Relaxed structures from a DFT study of F on O's site in amorphous In-Ga-Zn oxide (In:Ga:Zn = 1:1:2)

They can include metastable forms and reference structures, such as a clean host or a free molecule. Learned potentials proposed many of the starting structures, and made any amorphous part.

A periodic cell (FGa18In18O89Zn36, charge +1), relaxed in r2SCAN:
162
Lattice="12.8336 0 0 0 12.8336 0 0 0 12.8336" pbc="T T T"
O 3.04 6.995 0.086
Zn 4.848 7.891 0.104
O 7.692 9.407 0.124
O 2.361 12.462 0.053
O 11.378 5.341 0.19
O 8.074 5.983 0.212
Zn 5.499 0.187 0.557
Zn 3.482 10.766 0.706
O 7.471 12.803 0.692
O 12.243 12.778 0.825
O 4.163 1.78 1.145
O 0.644 6.888 1.087
Zn 8.086 7.697 1.064
Ga 8.201 1.717 1.163
O 1.886 9.863 1.246
O 10.109 7.845 1.274
O 9.992 1.395 1.356
O 1.353 2.341 1.438
O 9.825 10.704 1.42
Zn 7.795 10.893 1.433
Ga 2.515 0.9 1.457
O 5.55 4.612 1.48
Ga 2.295 6.361 1.676
O 4.883 11.569 1.661
O 5.314 7.765 1.925
In 11.611 6.499 1.976
Zn 4.204 3.437 2.246
In 10.769 12.44 2.218
O 2.651 4.791 2.615
Zn 10.407 9.24 2.605
Zn 0.836 3.556 2.809
In 6.265 5.994 2.821
O 7.785 2.204 2.867
O 7.872 7.244 2.921
Zn 1.166 8.995 2.874
O 2.556 0.124 3.11
O 2.566 7.542 3.123
O 12.247 4.968 3.224
O 12.11 8.495 3.152
O 7.044 10.577 3.176
Ga 4.332 8.151 3.404
Ga 5.303 11.143 3.391
O 9.239 12.455 3.661
Zn 1.112 12.004 3.786
O 12.111 12.46 3.824
Zn 6.502 2.94 4.034
O 4.598 2.798 4.106
O 4.201 9.82 4.081
O 9.416 9.422 4.3
Ga 8.42 10.973 4.329
Zn 3.766 0.902 4.391
O 4.838 6.616 4.389
In 9.056 1.537 4.454
O 7.02 4.857 4.497
Ga 8.434 7.857 4.536
O 1.097 10.197 4.461
In 2.93 5.678 4.575
O 5.271 12.484 4.645
O 0.856 3.369 4.749
Zn 11.98 9.536 4.824
O 9.757 6.574 4.927
Ga 12.612 4.851 5.05
Ga 8.797 5.038 5.225
O 1.09 6.185 5.329
O 9.33 3.346 5.383
Zn 2.761 9.983 5.459
O 7.195 1.582 5.62
Ga 11.69 12.61 5.614
O 7.072 7.873 5.748
O 10.316 0.884 6.032
O 7.756 11.402 5.999
Ga 6.485 12.774 6.009
O 3.089 1.448 6.1
O 11.12 10.898 6.077
Zn 1.278 2.161 6.17
O 3.767 4.981 6.328
In 6.103 5.932 6.304
O 12.135 8.249 6.314
O 0.445 0.35 6.379
In 4.401 2.946 6.371
O 2.75 8.228 6.435
O 11.66 5.022 6.603
Zn 10.75 6.795 6.624
Ga 1.003 7.535 6.559
O 2.936 11.49 6.675
Zn 7.897 2.988 6.873
O 8.144 5.384 6.944
Zn 7.059 9.325 7.023
O 6.122 3.777 7.146
Zn 9.408 11.334 7.204
O 5.18 9.718 7.402
Zn 11.857 9.818 7.535
Ga 1.451 12.179 7.571
Ga 4.131 8.226 7.724
Ga 4.387 11.348 7.734
O 5.702 12.647 7.675
Zn 10.362 1.579 7.839
O 1.384 3.392 7.786
O 8.753 9.635 7.811
Zn 2.821 4.707 8.005
O 5.329 6.873 8.03
Zn 12.491 4.163 8.14
O 0.688 10.622 8.092
O 0.708 7.025 8.285
O 8.976 2.89 8.484
O 3.942 3.026 8.54
O 10.045 6.836 8.478
O 10.108 12.521 8.531
In 8.946 5.061 8.843
O 11.771 2.379 8.884
O 1.676 0.387 9.129
Zn 2.286 2.277 9.152
In 5.749 3.584 9.287
O 3.252 8.466 9.348
O 11.469 9.242 9.341
Ga 1.958 7.199 9.583
In 9.221 8.797 9.592
O 4.02 11.596 9.553
O 2.873 5.626 9.676
In 11.773 7.15 9.679
O 6.733 1.817 9.799
Zn 6.199 6.867 9.847
Zn 12.773 1.038 9.882
O 7.082 5.062 9.906
Zn 0.232 10.349 9.929
In 5.819 12.813 9.857
O 12.322 5.115 9.973
O 7.166 8.517 10.154
Ga 10.482 12.067 10.232
Zn 11.367 3.526 10.522
Zn 3.525 9.974 10.528
In 8.546 2.399 10.622
O 12.281 12.098 10.677
O 9.607 4.272 10.76
O 6.923 11.391 10.826
Zn 2.863 0.038 10.878
O 0.752 7.291 10.992
O 9.578 10.664 11.048
O 2.433 2.044 11.111
O 10.134 7.611 11.156
O 1.702 10.19 11.225
O 9.653 0.665 11.251
O 4.949 3.844 11.39
O 12.321 2.206 11.54
Ga 6.595 9.691 11.455
O 4.756 0.44 11.603
In 3.643 5.469 11.556
O 5.444 6.54 11.654
Zn 0.038 5.625 11.927
Zn 8.331 12.138 11.876
Zn 4.177 2.242 12.024
O 4.766 9.646 12.034
Zn 9.741 5.803 12.139
F 1.767 4.6 12.333
Zn 1.124 2.609 12.409
In 6.639 4.7 12.442
In 10.261 9.296 12.534
O 7.685 2.777 12.561
In 1.207 8.5 12.62
O 12.27 9.638 12.634
In 0.495 11.428 12.648
Zn 11.148 1.267 12.683

A periodic cell (FGa18In18O89Zn36, charge +1), relaxed in HSE06:
162
Lattice="12.8336 0 0 0 12.8336 0 0 0 12.8336" pbc="T T T"
O 3.039 6.971 0.079
Zn 4.842 7.881 0.1
O 7.694 9.403 0.127
O 2.346 12.472 0.064
O 11.4 5.372 0.18
O 8.075 5.972 0.187
Zn 5.496 0.187 0.569
Zn 3.462 10.786 0.718
O 7.471 12.805 0.692
O 12.231 12.753 0.821
O 4.151 1.794 1.145
O 0.663 6.934 1.118
Zn 8.103 7.676 1.055
Ga 8.211 1.712 1.169
O 1.872 9.861 1.231
O 9.997 1.384 1.347
O 10.121 7.849 1.267
O 1.343 2.347 1.422
O 9.833 10.706 1.421
Zn 7.805 10.887 1.436
Ga 2.509 0.915 1.463
O 5.581 4.607 1.52
Ga 2.306 6.373 1.681
O 4.857 11.585 1.681
O 5.301 7.752 1.926
In 11.629 6.515 1.958
In 10.765 12.442 2.218
Zn 4.207 3.444 2.261
O 2.657 4.81 2.628
Zn 10.394 9.237 2.611
Zn 0.81 3.553 2.799
In 6.258 6.009 2.844
O 7.801 2.19 2.873
O 7.862 7.248 2.919
Zn 1.162 8.993 2.867
O 2.541 0.161 3.12
O 2.578 7.55 3.128
O 12.243 4.994 3.212
O 12.103 8.513 3.152
O 7.041 10.604 3.176
Ga 4.339 8.16 3.404
Ga 5.303 11.154 3.4
O 9.248 12.457 3.667
Zn 1.108 12.022 3.801
O 12.098 12.439 3.82
Zn 6.526 2.949 4.036
O 4.622 2.8 4.112
O 4.216 9.821 4.086
O 9.39 9.424 4.293
Ga 8.416 10.982 4.328
Zn 3.78 0.911 4.397
O 4.84 6.631 4.395
In 9.052 1.526 4.468
O 7.018 4.872 4.506
Ga 8.428 7.855 4.533
O 1.119 10.204 4.452
In 2.94 5.71 4.572
O 0.792 3.337 4.73
O 5.272 12.481 4.664
Zn 12.015 9.541 4.829
O 9.741 6.576 4.935
Ga 12.61 4.848 5.033
Ga 8.796 5.038 5.222
O 1.101 6.167 5.332
O 9.313 3.345 5.361
Zn 2.771 9.983 5.466
O 7.204 1.571 5.63
Ga 11.685 12.604 5.608
O 7.08 7.856 5.756
O 10.333 0.896 6.025
O 7.762 11.409 5.996
Ga 6.487 12.771 6.025
O 3.098 1.476 6.099
O 11.125 10.895 6.083
Zn 1.275 2.158 6.156
O 3.753 4.987 6.316
In 6.123 5.932 6.321
O 12.151 8.243 6.31
O 0.456 0.328 6.352
In 4.393 2.976 6.361
O 2.744 8.223 6.444
O 11.668 5.025 6.585
Zn 10.752 6.788 6.623
Ga 1.006 7.516 6.561
O 2.941 11.484 6.695
Zn 7.894 3.001 6.866
O 8.15 5.361 6.946
Zn 7.051 9.303 7.037
O 6.112 3.781 7.139
Zn 9.406 11.313 7.207
O 5.172 9.714 7.418
Zn 11.88 9.808 7.532
Ga 1.448 12.177 7.568
Ga 4.126 8.222 7.727
O 5.712 12.63 7.693
Zn 10.344 1.567 7.846
O 1.388 3.391 7.779
O 8.738 9.629 7.834
Ga 4.389 11.345 7.751
Zn 2.819 4.709 8.007
O 5.333 6.879 8.024
Zn 12.494 4.155 8.121
O 0.683 10.634 8.109
O 0.704 7.027 8.288
O 8.957 2.882 8.492
O 3.953 3.054 8.539
O 10.042 6.815 8.484
O 10.097 12.511 8.534
In 8.942 5.048 8.843
O 11.769 2.376 8.867
O 1.667 0.394 9.115
Zn 2.31 2.264 9.128
In 5.759 3.577 9.282
O 3.244 8.462 9.345
O 11.464 9.231 9.333
Ga 1.949 7.204 9.585
In 9.224 8.796 9.601
O 4.023 11.601 9.565
O 2.871 5.641 9.68
In 11.763 7.152 9.671
O 6.72 1.815 9.818
Zn 12.767 1.035 9.876
O 7.08 5.056 9.873
Zn 6.212 6.861 9.856
Zn 0.217 10.356 9.942
In 5.823 12.806 9.869
O 12.303 5.122 9.959
O 7.179 8.512 10.166
Ga 10.47 12.067 10.232
Zn 11.363 3.515 10.494
Zn 3.526 9.966 10.531
In 8.528 2.402 10.63
O 12.265 12.103 10.68
O 9.602 4.253 10.752
O 6.923 11.388 10.827
Zn 2.869 0.042 10.883
O 0.743 7.298 10.99
O 2.441 2.036 11.098
O 9.582 10.661 11.054
O 9.639 0.671 11.238
O 10.139 7.624 11.152
O 1.702 10.193 11.233
O 4.958 3.85 11.403
O 12.316 2.207 11.533
In 3.653 5.469 11.541
Ga 6.605 9.688 11.458
O 4.764 0.439 11.608
O 5.448 6.523 11.66
Zn 0.042 5.612 11.886
Zn 8.328 12.141 11.875
Zn 4.179 2.24 12.02
O 4.779 9.632 12.027
Zn 9.75 5.793 12.13
F 1.765 4.597 12.308
Zn 1.126 2.603 12.389
In 6.63 4.687 12.482
In 10.269 9.3 12.535
O 7.688 2.778 12.572
In 1.193 8.503 12.614
O 12.27 9.645 12.602
Zn 11.154 1.245 12.672
In 0.496 11.422 12.653

A periodic cell (FGa18In18O89Zn36, charge -1), relaxed in r2SCAN:
162
Lattice="12.8336 0 0 0 12.8336 0 0 0 12.8336" pbc="T T T"
Zn 4.748 7.83 0.046
O 11.487 5.509 0.057
O 2.939 6.979 0.087
O 7.637 9.411 0.124
O 8.059 5.963 0.188
F 3.27 4.162 0.449
Zn 11.992 1.576 0.536
Zn 5.492 0.243 0.593
Zn 3.467 10.786 0.684
O 7.502 12.821 0.701
Zn 8.069 7.69 1.009
Ga 8.4 1.687 1.089
O 4.085 1.73 1.163
O 1.863 9.888 1.211
O 12.55 12.634 1.218
Ga 2.358 0.965 1.331
O 10.215 1.38 1.333
O 1.079 2.367 1.264
O 0.669 7.111 1.344
O 10.074 7.849 1.257
O 9.804 10.7 1.403
Zn 7.769 10.907 1.415
O 4.9 11.554 1.626
O 5.826 4.41 1.726
Ga 2.289 6.351 1.724
In 11.601 6.514 1.92
O 5.24 7.723 1.881
Zn 4.095 3.487 2.2
In 10.748 12.386 2.248
Zn 10.342 9.229 2.608
O 7.927 2.192 2.789
Zn 0.799 3.577 2.777
O 2.558 4.83 2.776
In 6.28 6.087 2.844
Zn 1.09 8.933 2.802
O 7.847 7.377 2.902
O 2.451 0.217 3.007
O 12.18 4.978 3.194
O 2.592 7.565 3.175
O 12.029 8.537 3.191
O 7.019 10.565 3.162
Ga 4.338 8.198 3.395
Ga 5.292 11.167 3.37
Zn 6.512 3.185 3.5
Zn 1.007 12.013 3.572
O 9.17 12.45 3.642
O 12.034 12.467 3.903
O 4.691 2.802 4.006
O 4.192 9.858 4.079
Zn 3.757 0.953 4.231
O 9.401 9.446 4.323
Ga 8.374 10.97 4.333
O 4.877 6.695 4.415
O 1.08 10.229 4.36
In 8.984 1.51 4.501
O 7.07 4.911 4.463
Ga 8.45 7.865 4.548
In 2.932 5.826 4.638
O 5.242 12.512 4.609
O 0.668 3.263 4.697
Zn 11.976 9.588 4.83
O 9.765 6.576 4.902
Ga 12.547 4.812 5.025
Ga 8.826 5.023 5.222
O 9.344 3.329 5.373
O 1.037 6.135 5.361
Zn 2.692 10.017 5.418
O 7.208 1.524 5.704
Ga 11.674 12.622 5.688
O 7.098 7.888 5.763
O 3.105 1.509 5.952
O 7.697 11.363 6.004
Ga 6.434 12.757 6.013
O 10.24 0.831 6.09
Zn 1.289 2.16 6.133
O 11.114 10.892 6.114
In 4.499 2.945 6.237
O 3.798 4.969 6.284
In 6.152 5.943 6.317
O 12.109 8.261 6.308
O 2.712 8.208 6.378
O 0.395 0.394 6.478
O 11.612 4.997 6.589
Zn 10.738 6.786 6.63
Ga 0.954 7.516 6.562
O 2.864 11.484 6.698
Zn 7.905 2.961 6.871
O 8.19 5.407 6.931
Zn 7.022 9.367 7.005
O 6.153 3.812 7.115
Zn 9.391 11.351 7.215
O 5.127 9.719 7.362
Zn 11.822 9.798 7.569
Ga 1.392 12.181 7.628
Ga 4.097 8.213 7.686
Ga 4.324 11.333 7.744
O 5.644 12.617 7.671
O 1.359 3.38 7.753
O 8.691 9.678 7.847
Zn 10.388 1.538 7.9
Zn 2.834 4.653 7.942
O 5.324 6.894 8.005
Zn 12.443 4.109 8.141
O 0.639 10.623 8.142
O 0.672 7.034 8.289
O 3.961 2.975 8.433
O 9.007 2.898 8.466
O 10.023 6.866 8.475
O 10.214 12.459 8.539
In 8.975 5.056 8.842
O 11.777 2.329 8.976
Zn 2.299 2.276 9.115
O 1.66 0.392 9.177
In 5.744 3.576 9.248
O 3.208 8.482 9.296
O 11.435 9.216 9.367
O 2.954 5.65 9.569
Ga 1.95 7.175 9.561
In 9.167 8.789 9.595
O 3.988 11.597 9.565
O 6.747 1.798 9.708
In 11.737 7.127 9.728
O 7.093 5.074 9.834
In 5.794 12.823 9.848
O 12.206 5.081 9.882
Zn 6.133 6.811 9.876
Zn 0.164 10.329 9.975
Zn 12.795 1.036 10.055
O 7.104 8.469 10.179
Ga 10.459 12.097 10.292
Zn 3.474 9.968 10.511
In 8.54 2.386 10.593
Zn 11.373 3.468 10.627
O 9.606 4.252 10.774
O 6.851 11.349 10.801
O 12.257 12.073 10.797
Zn 2.863 0.099 10.887
O 0.738 7.228 10.973
O 9.543 10.643 11.043
O 2.468 2.123 11.085
O 9.489 0.618 11.161
O 10.062 7.611 11.152
O 1.666 10.122 11.219
O 5.04 3.801 11.301
In 3.481 5.326 11.543
Ga 6.534 9.663 11.456
O 4.778 0.47 11.611
O 12.423 2.213 11.646
O 5.326 6.429 11.67
Zn 0.266 5.364 11.805
Zn 8.252 12.123 11.834
O 4.707 9.61 12.025
Zn 4.188 2.282 12.056
Zn 9.752 5.789 12.12
Zn 1.269 3.228 12.174
In 6.61 4.649 12.484
In 10.241 9.289 12.514
O 7.744 2.762 12.561
In 1.197 8.442 12.602
O 12.25 9.593 12.626
In 0.504 11.363 12.681
O 2.341 12.469 12.805

A periodic cell (FGa18In18O89Zn36, charge -1), relaxed in HSE06:
162
Lattice="12.8336 0 0 0 12.8336 0 0 0 12.8336" pbc="T T T"
Zn 4.739 7.823 0.044
O 11.482 5.493 0.054
O 2.927 6.989 0.08
O 7.643 9.407 0.127
O 8.05 5.955 0.156
Zn 11.988 1.578 0.524
F 3.323 4.195 0.469
Zn 5.49 0.235 0.6
Zn 3.451 10.801 0.691
O 7.506 12.817 0.699
Zn 8.087 7.67 1
Ga 8.399 1.683 1.094
O 4.083 1.736 1.16
O 10.091 7.847 1.249
O 1.85 9.889 1.204
O 12.528 12.632 1.194
Ga 2.36 0.973 1.338
O 10.21 1.372 1.327
O 1.081 2.366 1.265
O 0.663 7.108 1.323
O 9.818 10.7 1.407
Zn 7.784 10.899 1.42
O 4.877 11.564 1.646
Ga 2.284 6.36 1.714
O 5.849 4.424 1.754
In 11.607 6.504 1.893
O 5.225 7.717 1.885
Zn 4.108 3.489 2.21
In 10.748 12.391 2.244
Zn 10.345 9.221 2.609
O 7.928 2.174 2.795
Zn 0.794 3.587 2.773
O 2.554 4.846 2.775
Zn 1.091 8.946 2.803
In 6.263 6.108 2.865
O 7.842 7.37 2.895
O 2.447 0.243 3.019
O 12.173 4.996 3.188
O 2.582 7.569 3.164
O 12.036 8.556 3.189
O 7.021 10.588 3.162
Ga 4.321 8.199 3.39
Ga 5.293 11.167 3.378
Zn 6.534 3.214 3.49
Zn 1.018 12.025 3.599
O 9.188 12.449 3.653
O 12.03 12.435 3.894
O 4.713 2.805 4.008
O 4.201 9.853 4.079
Zn 3.777 0.956 4.24
O 9.382 9.442 4.31
Ga 8.378 10.974 4.332
O 4.857 6.703 4.411
O 1.102 10.235 4.368
In 8.978 1.501 4.509
O 7.062 4.938 4.471
Ga 8.443 7.862 4.54
In 2.928 5.831 4.627
O 5.245 12.499 4.629
O 0.65 3.264 4.687
Zn 12.005 9.592 4.836
O 9.75 6.579 4.913
Ga 12.55 4.818 5.014
Ga 8.818 5.029 5.223
O 9.31 3.333 5.348
O 1.045 6.133 5.357
Zn 2.708 10.018 5.433
O 7.231 1.49 5.724
Ga 11.671 12.617 5.678
O 7.096 7.875 5.759
O 3.114 1.535 5.949
O 7.702 11.349 6.003
Ga 6.44 12.74 6.03
O 10.274 0.864 6.07
Zn 1.286 2.162 6.122
O 11.113 10.892 6.12
In 4.486 2.976 6.226
O 3.777 4.976 6.273
In 6.167 5.944 6.335
O 12.123 8.257 6.308
O 0.41 0.373 6.447
O 2.706 8.21 6.392
O 11.618 4.998 6.574
Zn 10.741 6.78 6.634
Ga 0.959 7.504 6.565
O 2.87 11.481 6.722
Zn 7.895 2.965 6.859
O 8.189 5.395 6.933
Zn 7.015 9.349 7.008
O 6.14 3.814 7.103
Zn 9.39 11.317 7.226
O 5.12 9.714 7.377
Zn 11.845 9.791 7.566
Ga 1.39 12.184 7.627
O 1.361 3.379 7.75
Ga 4.092 8.21 7.693
O 5.658 12.595 7.69
Ga 4.327 11.329 7.764
Zn 10.369 1.533 7.902
Zn 2.831 4.658 7.946
O 8.677 9.658 7.869
O 5.324 6.898 7.999
Zn 12.447 4.11 8.137
O 0.634 10.639 8.158
O 0.673 7.03 8.288
O 3.969 2.999 8.429
O 8.983 2.892 8.468
O 10.02 6.842 8.486
O 10.195 12.453 8.537
In 8.965 5.041 8.838
O 11.769 2.33 8.965
Zn 2.317 2.268 9.097
O 1.653 0.399 9.167
In 5.747 3.569 9.245
O 3.2 8.477 9.296
O 11.432 9.202 9.36
O 2.95 5.659 9.577
Ga 1.942 7.176 9.565
In 9.171 8.777 9.604
O 3.992 11.599 9.579
O 6.731 1.796 9.726
In 11.732 7.125 9.724
O 7.084 5.07 9.797
O 12.201 5.09 9.879
Zn 6.138 6.805 9.889
In 5.8 12.814 9.86
Zn 12.787 1.04 10.05
Zn 0.152 10.332 9.985
O 7.118 8.46 10.195
Ga 10.448 12.098 10.287
Zn 3.475 9.959 10.514
In 8.521 2.388 10.597
Zn 11.375 3.473 10.611
O 9.596 4.234 10.758
O 6.854 11.345 10.803
O 12.242 12.078 10.794
Zn 2.867 0.102 10.893
O 0.727 7.253 10.966
O 9.552 10.641 11.05
O 9.472 0.624 11.138
O 2.483 2.112 11.073
O 10.071 7.621 11.152
O 1.667 10.132 11.229
O 5.055 3.804 11.303
In 3.476 5.322 11.542
Ga 6.545 9.66 11.46
O 4.787 0.465 11.615
O 12.427 2.224 11.64
O 5.317 6.411 11.678
Zn 0.277 5.383 11.804
Zn 8.256 12.123 11.832
Zn 4.195 2.28 12.047
O 4.721 9.6 12.02
Zn 9.752 5.774 12.105
Zn 1.283 3.218 12.166
In 6.595 4.641 12.513
In 10.253 9.292 12.513
O 7.744 2.764 12.57
In 1.189 8.451 12.599
O 12.252 9.605 12.604
In 0.5 11.367 12.68
O 2.331 12.474 12.816
